Relaxed structures from a DFT study of Al on Hf's site next to interstitial H in HfO2 (P21/c)

They can include metastable forms, forms that only their symmetry keeps from distorting, and reference structures, such as a clean host or a free molecule. Many lattices were held, and may come from another functional. Learned potentials proposed many of the starting structures, and made any amorphous part.

A supercell with the defect (1 Al, 1 H, 31 Hf and 64 O atoms, charge -2), relaxed in r2SCAN:
97
Lattice="1.7293 0 -10.4475 9.3624 0 5.2101 -5.1136 -10.3633 0.0068" pbc="T T T"
O -1.314 -8.665 -9.645
Hf 0.47 -2.357 -9.237
Hf -2.526 -10.134 -8.878
O -0.82 -6.105 -8.617
O 4.324 -0.91 -8.647
H 2.482 -2.795 -8.462
O 1.051 -9.04 -7.964
O 0.81 -3.946 -7.868
O 1.518 -6.529 -7.714
O 1.319 -1.151 -7.535
O -1.741 -9.492 -7.031
O 3.331 -4.377 -6.972
Hf 5.082 -5.411 -6.758
Hf 5.087 -0.24 -6.77
Hf -0.059 -5.44 -6.71
Hf 2.127 -2.758 -6.39
Hf 2.175 -7.991 -6.319
Hf 7.338 -2.805 -6.293
O 3.908 -1.739 -6.075
O -1.265 -6.946 -6.008
O 3.91 -6.925 -6.044
O 5.759 -3.928 -5.362
O 0.601 -9.12 -5.35
O 5.731 -9.101 -5.345
O 0.6 -3.961 -5.311
O 1.086 -6.47 -5.104
O 6.215 -6.438 -5.117
O 6.214 -1.263 -5.132
O 1.274 -1.44 -4.919
O 2.977 -3.515 -4.481
O -2.228 -8.66 -4.413
O 2.916 -8.633 -4.434
O 8.064 -3.462 -4.407
Hf 4.631 -2.389 -4.17
Hf -0.497 -7.572 -4.145
Hf 4.644 -7.549 -4.138
Hf -0.411 -2.328 -4.148
Hf -3.39 -10.193 -3.728
Hf 1.754 -10.149 -3.706
Hf 6.873 -4.957 -3.704
Hf 1.759 -4.945 -3.731
O 3.466 -6.06 -3.422
O -1.629 -6.045 -3.409
O 3.506 -0.862 -3.428
O 8.555 -0.851 -3.417
O 5.264 -8.997 -2.753
O 5.309 -3.831 -2.757
O 0.185 -9.02 -2.729
O 0.206 -3.835 -2.703
O 0.676 -6.511 -2.491
O 5.771 -6.509 -2.495
O 5.803 -1.32 -2.505
O 0.659 -1.311 -2.432
O 2.542 -4.262 -1.89
O -2.607 -9.488 -1.817
O 2.526 -9.473 -1.827
O 7.574 -4.34 -1.787
Al 9.163 -0.155 -1.71
Hf -0.863 -5.39 -1.503
Hf 4.238 -5.372 -1.538
Hf 4.228 -0.205 -1.544
Hf 6.357 -8.06 -1.098
Hf 1.348 -7.991 -1.1
Hf 1.344 -2.819 -1.084
Hf 6.539 -2.746 -1.102
O -2.074 -6.889 -0.802
O 3.045 -6.873 -0.806
O 3.048 -1.692 -0.81
O 8.253 -1.606 -0.822
O 4.835 -9.28 -0.2
O -0.237 -9.093 -0.124
O -0.229 -3.88 -0.087
O 4.949 -3.91 -0.148
O 5.346 -6.459 0.116
O 0.231 -6.387 0.13
O 5.375 -1.244 0.101
O 0.259 -1.237 0.167
O 2.272 -3.633 0.638
O 2.061 -8.631 0.802
O 7.22 -3.434 0.786
Hf -1.314 -7.535 1.089
Hf 3.774 -7.545 1.087
Hf 3.817 -2.38 1.054
Hf 0.904 -10.144 1.522
Hf 6.026 -4.945 1.501
Hf 0.885 -4.815 1.589
O 2.599 -6.062 1.821
O 7.726 -0.867 1.826
O 4.43 -9.022 2.48
O 4.457 -3.85 2.48
O 4.939 -6.513 2.717
O 4.944 -1.338 2.715
O 1.627 -9.496 3.418
O 6.776 -4.297 3.4
Hf 8.461 -0.225 3.723
Hf 5.578 -8.004 4.122
O 7.31 -1.712 4.467

A supercell with the defect (1 Al, 1 H, 31 Hf and 64 O atoms, charge -2), relaxed in HSE06:
97
Lattice="1.7293 0 -10.4475 9.3624 0 5.2101 -5.1136 -10.3633 0.0068" pbc="T T T"
O -1.3 -8.679 -9.669
Hf 0.472 -2.357 -9.235
Hf -2.516 -10.125 -8.886
O -0.832 -6.12 -8.601
O 4.322 -0.919 -8.633
H 2.466 -2.785 -8.483
O 1.063 -9.042 -7.972
O 0.819 -3.955 -7.872
O 1.504 -6.531 -7.703
O 1.31 -1.154 -7.526
O -1.726 -9.478 -7.049
O 3.342 -4.354 -6.992
Hf 5.076 -5.407 -6.757
Hf 5.085 -0.241 -6.769
Hf -0.062 -5.438 -6.711
Hf 2.128 -2.755 -6.384
Hf 2.179 -7.992 -6.318
Hf 7.346 -2.806 -6.29
O 3.897 -1.722 -6.057
O -1.275 -6.93 -5.991
O 3.896 -6.903 -6.03
O 0.614 -9.119 -5.358
O 5.744 -9.093 -5.367
O 5.769 -3.924 -5.368
O 0.611 -3.962 -5.316
O 1.074 -6.472 -5.095
O 6.203 -6.434 -5.11
O 6.203 -1.265 -5.122
O 1.26 -1.45 -4.907
O 2.985 -3.529 -4.494
O -2.216 -8.68 -4.436
O 2.931 -8.651 -4.45
O 8.077 -3.479 -4.424
Hf 4.626 -2.389 -4.169
Hf -0.503 -7.572 -4.147
Hf 4.643 -7.542 -4.141
Hf -0.418 -2.335 -4.141
Hf -3.387 -10.194 -3.734
Hf 1.764 -10.151 -3.704
Hf 6.878 -4.955 -3.703
Hf 1.763 -4.944 -3.73
O -1.642 -6.065 -3.39
O 3.454 -6.074 -3.405
O 3.496 -0.878 -3.412
O 8.543 -0.873 -3.395
O 5.311 -8.974 -2.783
O 5.316 -3.831 -2.763
O 0.199 -9.024 -2.738
O 0.216 -3.84 -2.708
O 0.664 -6.512 -2.481
O 5.759 -6.495 -2.484
O 5.793 -1.319 -2.494
O 0.649 -1.311 -2.424
O 2.549 -4.248 -1.902
O -2.597 -9.473 -1.838
O 2.536 -9.467 -1.837
O 7.583 -4.324 -1.802
Al 9.146 -0.187 -1.687
Hf -0.867 -5.394 -1.502
Hf 4.231 -5.374 -1.537
Hf 4.223 -0.206 -1.546
Hf 6.363 -8.063 -1.105
Hf 1.353 -7.996 -1.102
Hf 1.35 -2.817 -1.085
Hf 6.531 -2.754 -1.1
O -2.084 -6.874 -0.785
O 3.034 -6.863 -0.792
O 3.04 -1.678 -0.793
O 8.237 -1.608 -0.798
O 4.851 -9.289 -0.219
O 4.954 -3.913 -0.152
O -0.225 -9.092 -0.134
O -0.217 -3.877 -0.096
O 5.332 -6.464 0.126
O 0.216 -6.386 0.139
O 5.364 -1.247 0.111
O 0.246 -1.229 0.172
O 2.273 -3.633 0.632
O 2.069 -8.643 0.787
O 7.226 -3.454 0.773
Hf -1.318 -7.532 1.091
Hf 3.763 -7.537 1.09
Hf 3.812 -2.377 1.059
Hf 0.908 -10.144 1.523
Hf 6.029 -4.947 1.504
Hf 0.885 -4.806 1.586
O 2.59 -6.067 1.833
O 7.716 -0.883 1.841
O 4.444 -9.022 2.461
O 4.468 -3.849 2.473
O 4.924 -6.51 2.727
O 4.936 -1.336 2.726
O 1.638 -9.478 3.4
O 6.785 -4.284 3.385
Hf 8.457 -0.225 3.722
Hf 5.584 -8.005 4.115
O 7.301 -1.694 4.484

A supercell with the defect (1 Al, 1 H, 31 Hf and 64 O atoms, charge -2), relaxed in PBEsol:
97
Lattice="1.7293 0 -10.4475 9.3624 0 5.2101 -5.1136 -10.3633 0.0068" pbc="T T T"
O -1.313 -8.664 -9.645
Hf 0.476 -2.356 -9.241
Hf -2.528 -10.131 -8.879
O -0.821 -6.105 -8.615
O 4.32 -0.911 -8.645
H 2.472 -2.788 -8.482
O 1.051 -9.039 -7.961
O 0.81 -3.946 -7.865
O 1.52 -6.529 -7.715
O 1.327 -1.154 -7.542
O -1.738 -9.492 -7.031
O 3.335 -4.369 -6.976
Hf 5.082 -5.414 -6.759
Hf 5.088 -0.246 -6.768
Hf -0.056 -5.445 -6.709
Hf 2.122 -2.762 -6.388
Hf 2.173 -7.996 -6.319
Hf 7.335 -2.811 -6.294
O 3.906 -1.74 -6.073
O -1.265 -6.947 -6.006
O 3.907 -6.924 -6.043
O 5.758 -3.929 -5.359
O 0.602 -9.121 -5.347
O 5.73 -9.103 -5.341
O 0.601 -3.96 -5.309
O 1.087 -6.468 -5.104
O 6.214 -6.437 -5.12
O 6.214 -1.262 -5.134
O 1.268 -1.43 -4.93
O 2.974 -3.51 -4.478
O -2.224 -8.659 -4.412
O 2.918 -8.631 -4.432
O 8.068 -3.466 -4.41
Hf 4.634 -2.383 -4.168
Hf -0.494 -7.567 -4.143
Hf 4.647 -7.544 -4.137
Hf -0.41 -2.325 -4.147
Hf -3.392 -10.187 -3.726
Hf 1.752 -10.146 -3.707
Hf 6.872 -4.953 -3.705
Hf 1.757 -4.94 -3.729
O 3.466 -6.058 -3.421
O -1.631 -6.045 -3.407
O 3.502 -0.86 -3.428
O 8.554 -0.854 -3.42
O 5.31 -3.83 -2.752
O 0.186 -9.02 -2.726
O 5.265 -8.997 -2.748
O 0.207 -3.835 -2.702
O 0.675 -6.514 -2.494
O 5.772 -6.512 -2.498
O 5.8 -1.323 -2.509
O 0.66 -1.314 -2.437
O 2.541 -4.268 -1.884
O -2.606 -9.49 -1.816
O 2.521 -9.475 -1.824
O 7.575 -4.345 -1.788
Al 9.167 -0.159 -1.705
Hf -0.862 -5.396 -1.503
Hf 4.241 -5.378 -1.537
Hf 4.231 -0.21 -1.544
Hf 6.358 -8.062 -1.097
Hf 1.344 -7.995 -1.098
Hf 1.341 -2.823 -1.084
Hf 6.535 -2.754 -1.104
O -2.076 -6.891 -0.801
O 3.044 -6.876 -0.806
O 3.047 -1.694 -0.811
O 8.246 -1.614 -0.819
O 4.835 -9.268 -0.189
O -0.237 -9.094 -0.12
O -0.229 -3.883 -0.088
O 4.947 -3.91 -0.145
O 5.347 -6.455 0.113
O 0.23 -6.387 0.129
O 5.374 -1.243 0.098
O 0.263 -1.238 0.16
O 2.269 -3.624 0.644
O 2.063 -8.629 0.803
O 7.221 -3.435 0.786
Hf -1.313 -7.532 1.09
Hf 3.778 -7.541 1.088
Hf 3.819 -2.375 1.055
Hf 0.901 -10.14 1.522
Hf 6.024 -4.94 1.501
Hf 0.879 -4.813 1.588
O 2.598 -6.057 1.818
O 7.725 -0.865 1.825
O 4.431 -9.021 2.486
O 4.459 -3.847 2.484
O 4.938 -6.514 2.715
O 4.942 -1.338 2.713
O 1.628 -9.498 3.419
O 6.777 -4.299 3.399
Hf 8.463 -0.23 3.724
Hf 5.575 -8.009 4.122
O 7.31 -1.716 4.465

A supercell with the defect (1 Al, 1 H, 31 Hf and 64 O atoms, charge -2), relaxed in RPBE:
97
Lattice="1.7293 0 -10.4475 9.3624 0 5.2101 -5.1136 -10.3633 0.0068" pbc="T T T"
O -1.332 -8.642 -9.613
Hf 0.472 -2.356 -9.239
Hf -2.533 -10.142 -8.87
O 4.332 -0.893 -8.673
O -0.804 -6.079 -8.644
H 2.492 -2.798 -8.457
O 1.034 -9.037 -7.954
O 0.794 -3.934 -7.859
O 1.534 -6.528 -7.725
O 1.335 -1.147 -7.545
O -1.759 -9.518 -7
O 3.312 -4.404 -6.944
Hf 5.085 -5.414 -6.761
Hf 5.091 -0.242 -6.77
Hf -0.059 -5.444 -6.708
Hf 2.122 -2.76 -6.394
Hf 2.172 -7.991 -6.318
Hf 7.332 -2.807 -6.295
O 3.931 -6.959 -6.072
O 3.927 -1.769 -6.105
O -1.248 -6.977 -6.037
O 5.743 -3.933 -5.354
O 0.584 -9.123 -5.339
O 5.715 -9.112 -5.324
O 0.583 -3.96 -5.303
O 1.1 -6.466 -5.113
O 6.23 -6.437 -5.127
O 6.229 -1.258 -5.143
O 1.279 -1.418 -4.945
O 2.959 -3.487 -4.455
O -2.254 -8.622 -4.377
O 2.893 -8.599 -4.403
O 8.045 -3.435 -4.379
Hf 4.635 -2.386 -4.171
Hf -0.404 -2.321 -4.153
Hf -0.494 -7.572 -4.144
Hf 4.646 -7.553 -4.135
Hf -3.395 -10.19 -3.723
Hf 1.751 -10.147 -3.704
Hf 6.868 -4.956 -3.705
Hf 1.754 -4.945 -3.731
O 3.488 -6.031 -3.454
O 3.523 -0.827 -3.461
O 8.575 -0.821 -3.45
O -1.606 -6.011 -3.442
O 0.169 -9.014 -2.717
O 5.225 -9.009 -2.724
O 0.191 -3.829 -2.695
O 5.298 -3.825 -2.747
O 0.692 -6.513 -2.502
O 5.788 -6.521 -2.506
O 5.813 -1.324 -2.518
O 0.674 -1.314 -2.443
O 2.527 -4.289 -1.87
O -2.627 -9.517 -1.784
O 2.51 -9.493 -1.8
O 7.554 -4.371 -1.755
Al 9.18 -0.133 -1.711
Hf -0.859 -5.39 -1.505
Hf 4.245 -5.37 -1.541
Hf 4.231 -0.205 -1.545
Hf 6.35 -8.059 -1.092
Hf 1.343 -7.988 -1.096
Hf 1.338 -2.822 -1.083
Hf 6.545 -2.741 -1.104
O 8.268 -1.617 -0.85
O -2.055 -6.918 -0.832
O 3.063 -6.895 -0.832
O 3.064 -1.719 -0.841
O 4.81 -9.274 -0.18
O -0.252 -9.097 -0.113
O -0.245 -3.887 -0.077
O 4.94 -3.91 -0.142
O 5.362 -6.45 0.105
O 0.249 -6.386 0.122
O 5.388 -1.24 0.089
O 0.28 -1.244 0.158
O 2.272 -3.634 0.647
O 2.043 -8.605 0.832
O 7.205 -3.402 0.814
Hf 3.822 -2.382 1.05
Hf 3.783 -7.55 1.084
Hf -1.311 -7.537 1.087
Hf 0.9 -10.144 1.523
Hf 6.025 -4.942 1.499
Hf 0.881 -4.82 1.593
O 2.61 -6.048 1.8
O 7.743 -0.839 1.801
O 4.412 -9.019 2.5
O 4.442 -3.848 2.49
O 4.958 -6.517 2.706
O 4.956 -1.344 2.704
O 6.758 -4.327 3.428
O 1.604 -9.53 3.452
Hf 8.464 -0.227 3.724
Hf 5.572 -8.005 4.128
O 7.329 -1.744 4.437
